Relaxed structures from a DFT study of CHC adsorbed on Mo(110) precovered with 10.7 O per nm²

They can include metastable forms and reference structures, such as a clean host or a free molecule. Learned potentials proposed many of the starting structures, and made any amorphous part.

A slab (C2HMo64O12), relaxed in rev-vdW-DF2 with the first 32 atoms held:
79
Lattice="10.9074 0 0 -3.6358 10.2836 0 0 0 22.5" pbc="T T F"
Mo 0 0 6
Mo 2.727 0 6
Mo 5.454 0 6
Mo 8.181 0 6
Mo -0.909 2.571 6
Mo 1.818 2.571 6
Mo 4.545 2.571 6
Mo 7.272 2.571 6
Mo -1.818 5.142 6
Mo 0.909 5.142 6
Mo 3.636 5.142 6
Mo 6.363 5.142 6
Mo -2.727 7.713 6
Mo 0 7.713 6
Mo 2.727 7.713 6
Mo 5.454 7.713 6
Mo 0.909 1.285 8.226
Mo 3.636 1.285 8.226
Mo 6.363 1.285 8.226
Mo 9.089 1.285 8.226
Mo 0 3.856 8.226
Mo 2.727 3.856 8.226
Mo 5.454 3.856 8.226
Mo 8.181 3.856 8.226
Mo -0.909 6.427 8.226
Mo 1.818 6.427 8.226
Mo 4.545 6.427 8.226
Mo 7.272 6.427 8.226
Mo -1.818 8.998 8.226
Mo 0.909 8.998 8.226
Mo 3.636 8.998 8.226
Mo 6.363 8.998 8.226
Mo 1.849 2.493 10.437
Mo -1.816 5.141 10.431
Mo 0.016 7.676 10.418
Mo 2.74 7.658 10.433
Mo -0.893 10.216 10.449
Mo 8.165 0.039 10.47
Mo 4.578 2.531 10.489
Mo -0.904 2.58 10.458
Mo 7.231 2.592 10.471
Mo 0.918 5.064 10.451
Mo 3.688 5.099 10.475
Mo 6.349 5.159 10.541
Mo -2.714 7.697 10.473
Mo 5.451 7.74 10.5
Mo 1.861 10.248 10.482
Mo -3.626 10.27 10.46
Mo 3.704 0.941 12.634
Mo 9.132 1.344 12.614
Mo 2.795 3.551 12.642
Mo 1.974 6.125 12.572
Mo 1.012 8.648 12.631
Mo 0.955 1.199 12.714
Mo 0.102 3.761 12.685
Mo 8.246 3.927 12.68
Mo -0.756 6.367 12.702
Mo 7.436 6.533 12.749
Mo -1.714 8.923 12.721
Mo 6.418 9.099 12.664
Mo 4.49 6.932 12.82
Mo 3.533 9.475 12.823
Mo 6.173 1.762 12.948
Mo 5.303 4.364 12.96
O 2.788 7.778 13.641
O 5.295 0.042 13.717
O 4.411 2.632 13.719
O 3.497 5.207 13.693
O 2.282 0.248 13.914
O 10.357 0.42 13.872
O 7.682 0.812 13.872
O 1.374 2.819 13.9
O 6.789 3.385 13.936
O 5.877 6.039 13.938
O -0.383 7.949 13.92
O 7.673 8.183 13.902
C -1.109 4.667 13.976
C 8.737 5.508 14.236
H 8.375 5.773 15.239

A slab (C2HMo64O12), relaxed in rev-vdW-DF2 with the first 32 atoms held:
79
Lattice="10.9074 0 0 -3.6358 10.2836 0 0 0 22.5" pbc="T T F"
Mo 0 0 6
Mo 2.727 0 6
Mo 5.454 0 6
Mo 8.181 0 6
Mo -0.909 2.571 6
Mo 1.818 2.571 6
Mo 4.545 2.571 6
Mo 7.272 2.571 6
Mo -1.818 5.142 6
Mo 0.909 5.142 6
Mo 3.636 5.142 6
Mo 6.363 5.142 6
Mo -2.727 7.713 6
Mo 0 7.713 6
Mo 2.727 7.713 6
Mo 5.454 7.713 6
Mo 0.909 1.285 8.226
Mo 3.636 1.285 8.226
Mo 6.363 1.285 8.226
Mo 9.089 1.285 8.226
Mo 0 3.856 8.226
Mo 2.727 3.856 8.226
Mo 5.454 3.856 8.226
Mo 8.181 3.856 8.226
Mo -0.909 6.427 8.226
Mo 1.818 6.427 8.226
Mo 4.545 6.427 8.226
Mo 7.272 6.427 8.226
Mo -1.818 8.998 8.226
Mo 0.909 8.998 8.226
Mo 3.636 8.998 8.226
Mo 6.363 8.998 8.226
Mo 7.253 2.566 10.416
Mo 9.07 5.166 10.432
Mo 0.009 7.746 10.435
Mo 2.697 0.031 10.485
Mo 5.443 0.019 10.476
Mo 10.866 0.032 10.481
Mo 1.771 2.611 10.507
Mo 4.522 2.594 10.486
Mo 9.964 2.592 10.458
Mo 0.868 5.176 10.489
Mo 3.616 5.159 10.482
Mo 6.347 5.152 10.453
Mo 2.722 7.718 10.478
Mo 5.436 7.724 10.469
Mo 8.164 7.731 10.472
Mo 4.533 10.275 10.462
Mo 6.257 1.266 12.648
Mo 8.067 3.835 12.599
Mo 7.194 6.42 12.634
Mo -1.878 9.154 12.633
Mo 8.93 1.32 12.702
Mo 0.764 1.431 12.74
Mo 3.514 1.354 12.737
Mo 5.401 3.818 12.7
Mo 2.606 3.93 12.742
Mo 4.48 6.407 12.741
Mo 1.738 6.503 12.724
Mo 3.565 9.011 12.72
Mo 6.332 8.986 12.747
Mo 0.829 9.055 12.709
Mo -0.145 4.009 12.751
Mo -1.009 6.583 12.755
O 5 2.203 13.885
O 2.195 2.281 13.92
O -0.651 2.393 13.872
O 4.11 4.748 13.902
O 1.275 4.868 13.912
O 5.947 7.344 13.886
O 0.391 7.443 13.912
O 3.175 7.372 13.911
O -3.194 10.002 13.86
O -0.499 9.982 13.886
O 2.255 9.977 13.885
O 4.967 9.997 13.877
C 8.727 5.478 13.988
C 7.552 4.907 14.375
H 6.988 4.921 15.31

A slab (C2HMo64O12), relaxed in rev-vdW-DF2 with the first 32 atoms held:
79
Lattice="10.9074 0 0 -3.6358 10.2836 0 0 0 22.5" pbc="T T F"
Mo 0 0 6
Mo 2.727 0 6
Mo 5.454 0 6
Mo 8.181 0 6
Mo -0.909 2.571 6
Mo 1.818 2.571 6
Mo 4.545 2.571 6
Mo 7.272 2.571 6
Mo -1.818 5.142 6
Mo 0.909 5.142 6
Mo 3.636 5.142 6
Mo 6.363 5.142 6
Mo -2.727 7.713 6
Mo 0 7.713 6
Mo 2.727 7.713 6
Mo 5.454 7.713 6
Mo 0.909 1.285 8.226
Mo 3.636 1.285 8.226
Mo 6.363 1.285 8.226
Mo 9.089 1.285 8.226
Mo 0 3.856 8.226
Mo 2.727 3.856 8.226
Mo 5.454 3.856 8.226
Mo 8.181 3.856 8.226
Mo -0.909 6.427 8.226
Mo 1.818 6.427 8.226
Mo 4.545 6.427 8.226
Mo 7.272 6.427 8.226
Mo -1.818 8.998 8.226
Mo 0.909 8.998 8.226
Mo 3.636 8.998 8.226
Mo 6.363 8.998 8.226
Mo -0.824 2.594 10.44
Mo 7.31 2.569 10.418
Mo 3.655 5.129 10.445
Mo 9.079 5.136 10.43
Mo -0.062 7.727 10.419
Mo -0.868 10.279 10.438
Mo 1.833 10.275 10.445
Mo 1.908 2.565 10.455
Mo 4.608 2.571 10.467
Mo 0.915 5.149 10.504
Mo 6.377 5.135 10.485
Mo 2.67 7.712 10.501
Mo 5.428 7.719 10.543
Mo 8.138 7.707 10.5
Mo -3.578 10.253 10.489
Mo 4.582 10.27 10.487
Mo 3.963 1.27 12.646
Mo 6.725 1.339 12.623
Mo 9.463 1.287 12.581
Mo -0.975 6.365 12.644
Mo 1.74 6.412 12.638
Mo 1.282 1.291 12.678
Mo 0.112 3.765 12.707
Mo 2.848 3.838 12.725
Mo 5.542 3.801 12.739
Mo 8.287 3.766 12.711
Mo 4.468 6.333 12.687
Mo 0.549 8.905 12.652
Mo 7.257 6.265 12.775
Mo -2.319 8.908 12.833
Mo 3.2 9.002 12.82
Mo 5.883 8.975 12.941
O 8.166 0.156 13.699
O 10.796 0.16 13.715
O -0.968 10.164 13.659
O 1.811 10.243 13.671
O 1.442 2.896 13.906
O 4.172 2.863 13.918
O 6.94 2.881 13.925
O 5.781 5.441 13.924
O 2.979 5.518 13.895
O 0.387 7.271 13.872
O 4.464 7.935 13.93
O 7.268 7.918 13.934
C -1.129 4.648 13.977
C 8.661 5.398 14.27
H 8.262 5.576 15.278

A slab (C2HMo64O12), relaxed in rev-vdW-DF2 with the first 32 atoms held:
79
Lattice="10.9074 0 0 -3.6358 10.2836 0 0 0 22.5" pbc="T T F"
Mo 0 0 6
Mo 2.727 0 6
Mo 5.454 0 6
Mo 8.181 0 6
Mo -0.909 2.571 6
Mo 1.818 2.571 6
Mo 4.545 2.571 6
Mo 7.272 2.571 6
Mo -1.818 5.142 6
Mo 0.909 5.142 6
Mo 3.636 5.142 6
Mo 6.363 5.142 6
Mo -2.727 7.713 6
Mo 0 7.713 6
Mo 2.727 7.713 6
Mo 5.454 7.713 6
Mo 0.909 1.285 8.226
Mo 3.636 1.285 8.226
Mo 6.363 1.285 8.226
Mo 9.089 1.285 8.226
Mo 0 3.856 8.226
Mo 2.727 3.856 8.226
Mo 5.454 3.856 8.226
Mo 8.181 3.856 8.226
Mo -0.909 6.427 8.226
Mo 1.818 6.427 8.226
Mo 4.545 6.427 8.226
Mo 7.272 6.427 8.226
Mo -1.818 8.998 8.226
Mo 0.909 8.998 8.226
Mo 3.636 8.998 8.226
Mo 6.363 8.998 8.226
Mo 8.203 -0.001 10.448
Mo 9.999 2.563 10.446
Mo 0.928 5.121 10.433
Mo 2.743 7.727 10.415
Mo 1.829 2.555 10.462
Mo 4.575 2.552 10.469
Mo 7.272 2.564 10.481
Mo -1.801 5.124 10.479
Mo 3.643 5.141 10.478
Mo 6.384 5.128 10.459
Mo -2.674 7.679 10.5
Mo 0.05 7.681 10.494
Mo 5.484 7.698 10.452
Mo -3.611 10.269 10.489
Mo -0.865 10.255 10.485
Mo 1.847 10.267 10.492
Mo 2.751 3.748 12.621
Mo 4.63 6.428 12.554
Mo 0.979 1.182 12.673
Mo 3.696 1.198 12.741
Mo 6.457 1.23 12.725
Mo 9.148 1.224 12.708
Mo 0.037 3.713 12.722
Mo 5.444 3.825 12.75
Mo 8.221 3.79 12.708
Mo -0.778 6.283 12.74
Mo -1.665 8.906 12.738
Mo 1.048 8.911 12.743
Mo 3.792 8.956 12.683
Mo 6.484 8.975 12.659
Mo 1.914 6.314 12.775
Mo 7.308 6.408 12.756
O 2.266 0.304 13.908
O 5.051 0.266 13.896
O 7.787 0.252 13.904
O 10.482 0.287 13.874
O 9.529 2.848 13.904
O 4.051 2.873 13.887
O 6.786 2.889 13.894
O 5.809 5.537 13.869
O 8.682 5.46 13.885
O -0.358 7.941 13.892
O 2.539 7.892 13.868
O 7.748 8.042 13.887
C 1.475 4.866 14.088
C 1.348 3.563 14.415
H 1.485 2.982 15.328

A slab (C2HMo64O12), relaxed in rev-vdW-DF2 with the first 32 atoms held:
79
Lattice="10.9074 0 0 -3.6358 10.2836 0 0 0 22.5" pbc="T T F"
Mo 0 0 6
Mo 2.727 0 6
Mo 5.454 0 6
Mo 8.181 0 6
Mo -0.909 2.571 6
Mo 1.818 2.571 6
Mo 4.545 2.571 6
Mo 7.272 2.571 6
Mo -1.818 5.142 6
Mo 0.909 5.142 6
Mo 3.636 5.142 6
Mo 6.363 5.142 6
Mo -2.727 7.713 6
Mo 0 7.713 6
Mo 2.727 7.713 6
Mo 5.454 7.713 6
Mo 0.909 1.285 8.226
Mo 3.636 1.285 8.226
Mo 6.363 1.285 8.226
Mo 9.089 1.285 8.226
Mo 0 3.856 8.226
Mo 2.727 3.856 8.226
Mo 5.454 3.856 8.226
Mo 8.181 3.856 8.226
Mo -0.909 6.427 8.226
Mo 1.818 6.427 8.226
Mo 4.545 6.427 8.226
Mo 7.272 6.427 8.226
Mo -1.818 8.998 8.226
Mo 0.909 8.998 8.226
Mo 3.636 8.998 8.226
Mo 6.363 8.998 8.226
Mo 1.852 2.502 10.395
Mo 4.579 2.524 10.45
Mo 9.994 2.579 10.436
Mo 0.911 5.086 10.421
Mo 9.088 5.141 10.44
Mo 0.011 7.679 10.417
Mo -0.885 10.231 10.439
Mo 0.016 0.012 10.468
Mo 8.158 0.037 10.527
Mo 7.226 2.59 10.464
Mo 3.659 5.089 10.463
Mo 6.349 5.162 10.542
Mo -2.708 7.704 10.49
Mo 2.757 7.677 10.465
Mo 5.449 7.73 10.535
Mo 1.851 10.245 10.478
Mo 3.649 1.023 12.63
Mo 9.112 1.38 12.629
Mo 2.804 3.599 12.585
Mo 0.143 3.756 12.574
Mo 1.961 6.136 12.561
Mo 0.977 8.691 12.606
Mo 0.927 1.233 12.653
Mo 8.276 3.931 12.688
Mo -0.74 6.379 12.713
Mo -1.731 8.937 12.726
Mo 6.451 9.098 12.702
Mo 7.463 6.535 12.779
Mo 6.183 1.822 12.918
Mo 5.34 4.419 12.94
Mo 4.456 6.982 12.943
Mo 3.462 9.527 12.994
O 5.302 0.098 13.706
O 4.388 2.702 13.675
O 3.521 5.239 13.66
O 2.615 7.765 13.681
O 2.227 0.302 13.893
O 10.392 0.507 13.863
O 7.67 0.929 13.936
O 6.797 3.434 13.933
O -0.4 7.955 13.92
O 7.72 8.172 13.942
C -1.023 4.627 13.953
O 5.91 6.032 13.98
O 4.955 8.613 13.985
C 8.812 5.462 14.24
H 8.46 5.718 15.248

A slab (Mo64O12), relaxed in rev-vdW-DF2 with the first 32 atoms held:
76
Lattice="10.9074 0 0 -3.6358 10.2836 0 0 0 22.5" pbc="T T F"
Mo 0 0 6
Mo 2.727 0 6
Mo 5.454 0 6
Mo 8.181 0 6
Mo -0.909 2.571 6
Mo 1.818 2.571 6
Mo 4.545 2.571 6
Mo 7.272 2.571 6
Mo -1.818 5.142 6
Mo 0.909 5.142 6
Mo 3.636 5.142 6
Mo 6.363 5.142 6
Mo -2.727 7.713 6
Mo 0 7.713 6
Mo 2.727 7.713 6
Mo 5.454 7.713 6
Mo 0.909 1.285 8.226
Mo 3.636 1.285 8.226
Mo 6.363 1.285 8.226
Mo 9.089 1.285 8.226
Mo 0 3.856 8.226
Mo 2.727 3.856 8.226
Mo 5.454 3.856 8.226
Mo 8.181 3.856 8.226
Mo -0.909 6.427 8.226
Mo 1.818 6.427 8.226
Mo 4.545 6.427 8.226
Mo 7.272 6.427 8.226
Mo -1.818 8.998 8.226
Mo 0.909 8.998 8.226
Mo 3.636 8.998 8.226
Mo 6.363 8.998 8.226
Mo 0.916 5.116 10.406
Mo 2.733 7.7 10.446
Mo 8.196 0.001 10.459
Mo 4.582 2.548 10.47
Mo -0.896 2.567 10.467
Mo 1.85 2.553 10.456
Mo 7.278 2.572 10.488
Mo -1.804 5.127 10.477
Mo 3.65 5.126 10.469
Mo 6.386 5.122 10.472
Mo -2.681 7.682 10.495
Mo 0.036 7.681 10.483
Mo 5.473 7.698 10.46
Mo -3.611 10.273 10.485
Mo -0.857 10.254 10.494
Mo 1.846 10.265 10.495
Mo 0.079 3.735 12.641
Mo 2.712 3.824 12.583
Mo 4.602 6.435 12.576
Mo 0.973 1.171 12.665
Mo 9.159 1.242 12.723
Mo 6.447 1.251 12.736
Mo 8.234 3.796 12.736
Mo -0.769 6.266 12.702
Mo 1.897 6.326 12.654
Mo 7.301 6.413 12.748
Mo -1.646 8.9 12.732
Mo 3.816 8.999 12.7
Mo 6.488 8.977 12.659
Mo 3.67 1.243 12.753
Mo 5.454 3.86 12.752
Mo 1.078 8.934 12.756
O 2.612 7.779 13.826
O 2.264 0.303 13.901
O 5.03 0.29 13.905
O 7.785 0.283 13.924
O 10.493 0.288 13.873
O 6.784 2.913 13.909
O 9.653 2.887 13.886
O 3.958 2.955 13.867
O 8.692 5.457 13.875
O 5.805 5.562 13.889
O -0.313 7.914 13.865
O 7.754 8.046 13.879
